Relaxed structures from a DFT study of these cases:
- a 2-atom Ir cluster on bare NiAl(110)
- a single Ir adatom on bare NiAl(110)
- a 3-atom Ir cluster on bare NiAl(110)
- a 4-atom Ir cluster on bare NiAl(110)
- a 5-atom Ir cluster on bare NiAl(110)
- a 6-atom Ir cluster on bare NiAl(110)

They can include metastable forms and reference structures, such as a clean host or a free molecule. Learned potentials proposed many of the starting structures, and made any amorphous part.

A slab (Al32Ir6Ni32, net moment 2.5 μB), relaxed in r2SCAN+rVV10 with the first 32 atoms held:
70
Lattice="11.4299 0 0 -5.7149 8.0822 0 0 0 24.6" pbc="T T F"
Al 1.429 0 2
Al 4.286 0 2
Al 7.144 0 2
Al 10.001 0 2
Ni 0 2.021 2
Ni 2.858 2.021 2
Ni 5.715 2.021 2
Ni 8.572 2.021 2
Al -1.429 4.041 2
Al 1.429 4.041 2
Al 4.286 4.041 2
Al 7.144 4.041 2
Ni -2.858 6.062 2
Ni 0 6.062 2
Ni 2.858 6.062 2
Ni 5.715 6.062 2
Ni 0 0 4.021
Ni 2.858 0 4.021
Ni 5.715 0 4.021
Ni 8.572 0 4.021
Al -1.429 2.021 4.021
Al 1.429 2.021 4.021
Al 4.286 2.021 4.021
Al 7.144 2.021 4.021
Ni -2.858 4.041 4.021
Ni 0 4.041 4.021
Ni 2.858 4.041 4.021
Ni 5.715 4.041 4.021
Al -4.286 6.062 4.021
Al -1.429 6.062 4.021
Al 1.429 6.062 4.021
Al 4.286 6.062 4.021
Al -1.507 8.022 5.948
Al 1.432 0.029 6.002
Al 7.2 0.002 6.042
Al 10.019 0.034 6.05
Ni 5.657 1.95 5.984
Ni 2.871 2.044 5.999
Ni 0.002 2.068 6.045
Ni 8.637 2.055 6.048
Al 7.088 4.016 5.981
Al 1.458 4.073 6.019
Al 4.308 4.06 6.014
Ni 5.722 6.084 6.034
Ni -2.919 6.041 6.059
Ni 0.035 6.066 6.088
Ni 2.898 6.106 6.055
Al -1.415 4.119 6.224
Ni -0.192 7.952 7.773
Ni 0.093 0.054 7.929
Al 7.03 1.897 7.936
Ni 2.935 4.124 7.921
Ni 2.862 0.042 7.966
Ni 5.646 4.114 8.03
Al 1.548 2.043 8.136
Al 4.255 2.084 8.114
Ir 8.261 4.073 8.136
Ni 8.861 0.099 8.185
Al -1.178 2.086 8.193
Ni 0.402 4.148 8.156
Ni -1.503 5.983 8.168
Al 4.365 6.126 8.162
Al -4.27 6.208 8.203
Al 1.599 6.219 8.209
Ir 6.93 0.064 9.827
Ir -1.312 4.029 9.811
Ir 4.343 0.279 9.92
Ir 8.489 2.115 9.896
Ir 5.821 2.385 9.982
Al -0.192 6.174 10.246

A slab (Al32Ir6Ni32, net moment 1 μB), relaxed in RPBE with the first 32 atoms held:
70
Lattice="11.4299 0 0 -5.7149 8.0822 0 0 0 24.6" pbc="T T F"
Al 1.429 0 2
Al 4.286 0 2
Al 7.144 0 2
Al 10.001 0 2
Ni 0 2.021 2
Ni 2.858 2.021 2
Ni 5.715 2.021 2
Ni 8.572 2.021 2
Al -1.429 4.041 2
Al 1.429 4.041 2
Al 4.286 4.041 2
Al 7.144 4.041 2
Ni -2.858 6.062 2
Ni 0 6.062 2
Ni 2.858 6.062 2
Ni 5.715 6.062 2
Ni 0 0 4.021
Ni 2.858 0 4.021
Ni 5.715 0 4.021
Ni 8.572 0 4.021
Al -1.429 2.021 4.021
Al 1.429 2.021 4.021
Al 4.286 2.021 4.021
Al 7.144 2.021 4.021
Ni -2.858 4.041 4.021
Ni 0 4.041 4.021
Ni 2.858 4.041 4.021
Ni 5.715 4.041 4.021
Al -4.286 6.062 4.021
Al -1.429 6.062 4.021
Al 1.429 6.062 4.021
Al 4.286 6.062 4.021
Ni 0.044 2.008 6.047
Ni 5.671 2.008 6.047
Ni 8.572 2.054 6.041
Al 7.149 0.003 6.131
Al 9.996 0.003 6.13
Ni 2.857 1.996 6.138
Al 1.438 4.047 6.124
Al 4.277 4.047 6.124
Al -1.369 4.058 6.095
Al 7.084 4.058 6.095
Ni -2.857 6.042 6.143
Ni 2.857 6.08 6.086
Al -4.285 8.063 6.137
Al -1.429 8.063 6.138
Ni 0.017 6.073 6.172
Ni 5.698 6.073 6.171
Ni 8.572 3.982 7.945
Al -1.37 2.021 8.05
Al 7.085 2.021 8.05
Ni 2.857 4.082 8.094
Ni 0.007 0.008 8.161
Ni 2.857 0.015 8.182
Ni 5.709 0.008 8.161
Ni 8.572 0.007 8.211
Al 1.484 2.015 8.307
Al 4.231 2.015 8.308
Ni 0.171 4.09 8.27
Ni 5.543 4.09 8.269
Al -1.376 6.075 8.309
Al 1.468 6.114 8.322
Al 4.247 6.114 8.322
Al 7.091 6.075 8.309
Ir 8.573 2.019 9.992
Ir -0.166 2.241 10.133
Ir 5.882 2.24 10.133
Ir -1.578 4.339 10.135
Ir 7.292 4.339 10.136
Ir -2.857 6.592 10.225

A slab (Al32Ir6Ni32, net moment 1.3 μB), relaxed in RPBE with the first 32 atoms held:
70
Lattice="11.4299 0 0 -5.7149 8.0822 0 0 0 24.6" pbc="T T F"
Al 1.429 0 2
Al 4.286 0 2
Al 7.144 0 2
Al 10.001 0 2
Ni 0 2.021 2
Ni 2.858 2.021 2
Ni 5.715 2.021 2
Ni 8.572 2.021 2
Al -1.429 4.041 2
Al 1.429 4.041 2
Al 4.286 4.041 2
Al 7.144 4.041 2
Ni -2.858 6.062 2
Ni 0 6.062 2
Ni 2.858 6.062 2
Ni 5.715 6.062 2
Ni 0 0 4.021
Ni 2.858 0 4.021
Ni 5.715 0 4.021
Ni 8.572 0 4.021
Al -1.429 2.021 4.021
Al 1.429 2.021 4.021
Al 4.286 2.021 4.021
Al 7.144 2.021 4.021
Ni -2.858 4.041 4.021
Ni 0 4.041 4.021
Ni 2.858 4.041 4.021
Ni 5.715 4.041 4.021
Al -4.286 6.062 4.021
Al -1.429 6.062 4.021
Al 1.429 6.062 4.021
Al 4.286 6.062 4.021
Al 4.21 0.007 6.003
Al 4.21 4.035 6.003
Al 7.209 0.003 6.138
Ni 0.02 2.021 6.099
Ni 2.786 2.021 6.069
Ni 5.739 2.021 6.11
Ni 8.624 2.021 6.113
Al 7.209 4.039 6.138
Al -1.399 4.057 6.148
Al 1.415 4.086 6.095
Ni 5.717 6.023 6.142
Ni 0.002 6.101 6.142
Al -4.3 8.039 6.095
Al 4.317 8.067 6.147
Ni -2.841 6.035 6.183
Ni 2.874 6.09 6.183
Ni 5.541 4.091 7.871
Ni -0.174 8.035 7.871
Al 4.205 2.021 8.127
Ni 2.792 4.111 8.114
Ni 0.082 4.154 8.124
Ni -5.633 7.97 8.124
Ni -2.923 8.013 8.114
Al 7.156 2.021 8.178
Al -1.21 2.021 8.29
Al 1.481 2.021 8.305
Ni -2.511 4.128 8.357
Al 1.495 6.166 8.45
Ni 3.203 7.997 8.356
Al 7.21 5.958 8.45
Al 4.339 5.932 8.901
Al -1.375 6.193 8.902
Ir 6.914 0.187 9.918
Ir 6.914 3.854 9.917
Ir 4.405 0.532 10.074
Ir 4.405 3.511 10.074
Ir 8.647 2.021 10.151
Ir 6.053 2.021 11.484
